Relaxed point defects in NTi2C2Ta (P-3m1)

Each is one defect in a periodic cell, named by the atoms that it adds and removes. Nearby atoms may have rearranged, and its site needn't be the most stable one. Unless it was free, the lattice is the bulk crystal's, which may come from another functional.

Cu in place of one Ti atom (C24CuN12Ta12Ti23), relaxed in r2SCAN:
72
Lattice="6.1506 0 -7.5217 -3.0753 5.3265 -7.5217 3.0753 5.3265 7.5217" pbc="T T T"
Ta 4.614 2.673 -11.277
Ta 3.066 5.331 -11.301
C 4.611 4.441 -9.977
C 1.528 4.451 -9.979
C 3.075 7.102 -9.981
Ti 3.047 3.55 -8.789
Ti 1.527 6.221 -8.782
Ti 4.612 6.202 -8.782
N 4.545 2.708 -7.588
N 1.528 2.671 -7.528
N -0.008 5.329 -7.519
N 3.068 5.335 -7.528
N 1.549 7.992 -7.528
N 4.609 7.979 -7.528
Ti 3.109 1.772 -6.276
Ti 1.542 4.441 -6.274
Ti 4.631 4.413 -6.287
Ti -1.551 4.47 -6.276
Ti -0.031 7.099 -6.287
Ti 3.075 7.102 -6.27
Ti 6.147 7.105 -6.274
Ti 4.626 9.794 -6.287
Cu 6.151 1.776 -5.939
C 4.563 0.861 -5.051
C 0.001 3.545 -5.077
C 3.08 3.546 -5.08
C 6.153 3.608 -5.051
C -1.49 6.184 -5.051
C 1.538 6.21 -5.081
C 4.617 6.217 -5.081
C 3.071 8.88 -5.081
C 6.152 8.884 -5.08
Ta 1.545 2.657 -3.756
Ta 4.622 2.669 -3.78
Ta 3.095 5.328 -3.772
Ta -1.537 7.979 -3.78
Ta 1.529 7.972 -3.772
Ta 4.602 8.006 -3.772
Ta 0.034 5.311 -3.74
Ta 6.147 5.363 -3.74
Ta 3.045 10.632 -3.74
C 3.078 1.776 -2.455
C 1.543 4.432 -2.452
C 4.628 4.441 -2.458
C 7.687 4.436 -2.455
C -0.005 7.088 -2.458
C 3.075 7.102 -2.451
C 6.153 7.11 -2.452
C 1.529 9.763 -2.452
C 0 1.776 -2.445
Ti 3.088 3.576 -1.267
Ti 6.162 3.556 -1.26
Ti 1.545 6.199 -1.252
Ti 4.622 6.228 -1.252
Ti 0.015 8.854 -1.267
Ti 3.059 8.879 -1.252
Ti 1.507 0.904 -1.207
Ti 0.002 3.517 -1.207
Ti 7.717 6.233 -1.207
N 1.61 2.7 -0.066
N -0.004 10.572 -0.066
N 0.002 5.318 0.002
N 3.087 5.331 -0.006
N 6.156 5.333 0.002
N 1.536 7.978 -0.006
Ti 1.517 4.412 1.246
Ti 4.613 4.434 1.248
Ti 3.075 7.102 1.234
C 3.069 3.549 2.442
C 1.542 6.218 2.445
C 4.608 6.216 2.445
Ta 3.066 5.323 3.766

Cu in place of one Ta atom (C24CuN12Ta11Ti24), relaxed in r2SCAN:
72
Lattice="6.1506 0 -7.5217 -3.0753 5.3265 -7.5217 3.0753 5.3265 7.5217" pbc="T T T"
Ta 4.594 2.701 -11.286
Ta 0.045 5.33 -11.286
Ta 4.597 7.954 -11.286
Cu 3.068 5.323 -11.016
C 1.502 4.419 -9.947
C 4.654 4.418 -9.948
C 3.08 7.148 -9.948
Ti 3.077 3.585 -8.814
Ti 1.57 6.203 -8.814
Ti 4.591 6.199 -8.814
N 4.612 2.666 -7.525
N -3.072 5.328 -7.515
N 0.006 5.332 -7.525
N 3.079 5.329 -7.535
N 4.619 7.988 -7.525
Ti 3.034 1.793 -6.309
Ti 4.616 4.412 -6.283
Ti 1.516 4.455 -6.283
Ti 0.04 7.136 -6.309
Ti 3.104 7.118 -6.283
Ti 6.163 7.057 -6.309
Ti 6.156 1.73 -6.226
Ti -1.576 4.463 -6.226
Ti 4.656 9.792 -6.226
C 4.585 0.909 -5.101
C 6.154 3.543 -5.073
C -0.005 3.558 -5.073
C 3.076 3.555 -5.078
C -1.501 6.235 -5.102
C 1.545 6.218 -5.078
C 4.616 6.212 -5.078
C 6.154 8.843 -5.101
C 3.088 8.884 -5.073
Ta 4.639 2.629 -3.772
Ta 1.541 2.665 -3.763
Ta -0.039 5.328 -3.772
Ta 3.079 5.329 -3.766
Ta 6.154 5.329 -3.763
Ta 1.541 7.992 -3.763
Ta 4.637 8.029 -3.772
C 3.087 1.773 -2.455
C 1.543 4.437 -2.456
C 4.619 4.444 -2.456
C -0.004 7.1 -2.456
C 3.075 7.105 -2.456
C 6.154 7.113 -2.455
C 0.006 1.775 -2.448
C 7.692 4.444 -2.448
C 1.538 9.766 -2.448
Ti 3.108 3.552 -1.264
Ti 1.526 6.192 -1.264
Ti 4.604 6.242 -1.264
Ti 1.563 0.876 -1.241
Ti 0.045 3.537 -1.215
Ti 6.147 3.597 -1.215
Ti 7.693 6.242 -1.24
Ti -0.019 8.868 -1.241
Ti 3.045 8.852 -1.215
N 1.558 2.663 -0.006
N 4.63 2.677 -0.003
N 0.007 5.311 -0.003
N 3.079 5.329 -0.004
N 6.148 5.344 -0.006
N 1.531 7.979 -0.006
N 4.6 7.997 -0.002
Ti 1.552 4.413 1.261
Ti 4.634 4.464 1.26
Ti 3.049 7.108 1.26
C 3.084 3.553 2.451
C 1.539 6.212 2.451
C 4.614 6.221 2.451
Ta 3.079 5.328 3.76

Cu in place of one C atom (C23CuN12Ta12Ti24), relaxed in r2SCAN:
72
Lattice="6.1506 0 -7.5217 -3.0753 5.3265 -7.5217 3.0753 5.3265 7.5217" pbc="T T T"
Ta 2.984 5.279 -11.184
C 1.526 4.429 -9.959
C 4.61 4.434 -9.961
C 3.072 7.107 -9.961
Ti 1.543 6.211 -8.762
Ti 4.613 6.214 -8.801
Ti 3.098 3.543 -8.737
N 4.576 2.682 -7.538
N 0.016 5.317 -7.536
N 3.076 5.325 -7.513
N 6.151 5.328 -7.513
N 4.611 7.99 -7.513
Ti 5.986 1.876 -6.393
Ti -1.542 4.246 -6.393
Ti 0.169 7.195 -6.393
Ti 3.05 1.774 -6.257
Ti 1.499 4.458 -6.255
Ti 4.608 4.472 -6.263
Ti 3.106 7.09 -6.263
Ti 6.124 7.081 -6.263
Ti 4.649 9.789 -6.255
Cu -1.538 6.214 -5.205
C 4.606 0.893 -5.074
C -0.001 3.543 -5.074
C 3.069 3.553 -5.066
C 6.143 3.553 -5.072
C 1.543 6.22 -5.072
C 4.613 6.214 -5.065
C 3.08 8.882 -5.066
C 6.153 8.87 -5.072
Ta 3.063 0.016 -3.764
Ta 1.53 2.645 -3.764
Ta -1.54 2.691 -3.767
Ta 4.638 2.652 -3.767
Ta 3.081 5.333 -3.771
Ta 6.142 5.328 -3.771
Ta 1.515 7.974 -3.767
Ta 4.616 7.982 -3.771
Ta 7.693 2.766 -3.662
Ta 0.087 5.271 -3.662
C -0.002 1.772 -2.444
C 3.073 1.779 -2.444
C 1.552 4.433 -2.438
C 4.611 4.444 -2.447
C 7.686 4.454 -2.438
C 0.005 7.102 -2.439
C 3.081 7.101 -2.447
C 6.147 7.097 -2.447
C 1.542 9.765 -2.444
Ti 3.051 3.566 -1.267
Ti 4.613 6.214 -1.256
Ti 7.688 6.186 -1.267
Ti 3.1 8.891 -1.267
Ti 1.538 0.888 -1.204
Ti 6.132 3.535 -1.216
Ti 0 3.558 -1.241
Ti 1.534 6.238 -1.216
Ti -0.006 8.874 -1.241
N 1.538 2.682 -0.014
N 4.648 2.685 -0.016
N 3.085 5.333 0
N 6.14 5.331 0
N 9.209 5.317 -0.014
N 1.54 7.949 -0.016
N 4.614 7.979 0
Ti 1.54 4.396 1.267
Ti 4.624 4.461 1.265
Ti 3.09 7.081 1.265
C 3.083 3.554 2.447
C 1.539 6.208 2.455
C 4.613 6.214 2.454
Ta 3.095 5.329 3.757

Cu in place of one N atom (C24CuN11Ta12Ti24), relaxed in r2SCAN:
72
Lattice="6.1506 0 -7.5217 -3.0753 5.3265 -7.5217 3.0753 5.3265 7.5217" pbc="T T T"
Ta 0.004 5.328 -11.281
Ta 3.079 5.329 -11.323
C 1.542 4.442 -9.974
C 4.615 4.441 -9.975
C 3.079 7.102 -9.975
Ti 3.081 3.581 -8.767
Ti 1.565 6.2 -8.767
Ti 4.591 6.204 -8.766
N 1.541 2.665 -7.52
N 4.599 2.692 -7.519
Cu -3.07 5.329 -7.519
N 0.036 5.331 -7.52
N 3.079 5.329 -7.522
N 4.602 7.964 -7.52
Ti 3.102 1.772 -6.265
Ti 1.557 4.443 -6.288
Ti 4.606 4.454 -6.289
Ti -0.013 7.087 -6.266
Ti 3.073 7.089 -6.288
Ti 6.147 7.126 -6.265
Ti 6.161 1.94 -6.211
Ti -1.398 4.352 -6.211
Ti 4.473 9.693 -6.212
C 4.614 0.891 -5.077
C 0.032 3.536 -5.056
C 3.081 3.557 -5.068
C 6.154 3.587 -5.056
C -1.532 6.217 -5.077
C 1.543 6.212 -5.068
C 4.611 6.217 -5.068
C 3.05 8.863 -5.056
C 6.154 8.876 -5.076
Ta -1.535 2.665 -3.759
Ta 1.536 2.667 -3.772
Ta 3.079 5.328 -3.76
Ta 6.155 5.324 -3.772
Ta 1.545 7.995 -3.772
Ta 4.612 2.662 -3.748
Ta 0.002 5.334 -3.748
Ta 4.621 7.99 -3.748
C 3.108 1.794 -2.464
C 1.546 4.441 -2.451
C 4.614 4.445 -2.451
C 0.003 7.071 -2.463
C 3.076 7.1 -2.451
C 6.125 7.121 -2.463
C 0.004 1.78 -2.442
C 7.689 4.439 -2.442
C 1.543 9.765 -2.442
Ti 1.686 0.964 -1.309
Ti 0.009 3.53 -1.254
Ti 6.17 3.57 -1.254
Ti 7.556 6.303 -1.307
Ti -0.005 8.718 -1.308
Ti 3.056 8.885 -1.254
Ti 3.085 3.569 -1.231
Ti 1.551 6.204 -1.231
Ti 4.601 6.213 -1.231
N 1.556 2.694 0
N 4.617 2.665 0.001
N 0.004 5.328 0.001
N 3.079 5.329 0.003
N 6.123 5.327 0
N 1.559 7.965 0
Ti 1.566 4.453 1.247
Ti 4.593 4.456 1.247
Ti 3.076 7.076 1.247
C 3.078 3.554 2.455
C 1.543 6.216 2.455
C 4.615 6.215 2.455
Ta 1.541 2.665 3.762
Ta 3.079 5.329 3.804
